Relaxed crystal structures

CaFeAl4 (Pmma), relaxed in r2SCAN:
{"group": "Pmma", "cell": {"a": 7.865, "b": 3.877, "c": 6.998}, "sites": [["Ca", "2e", 0.25, 0, 0.3883], ["Fe", "2e", 0.25, 0, 0.8165], ["Al", "2a", 0, 0, 0], ["Al", "2f", 0.25, 0.5, 0.0491], ["Al", "4j", 0.0665, 0.5, 0.7048]]}

Nb2FeAl3 (P63/mmc), relaxed in r2SCAN:
{"group": "P6_3/mmc", "cell": {"a": 5.098, "c": 8.051}, "sites": [["Nb", "4f", "1/3", "2/3", 0.0665], ["Fe", "2a", 0, 0, 0], ["Al", "6h", 0.8325, 0.665, 0.25]]}
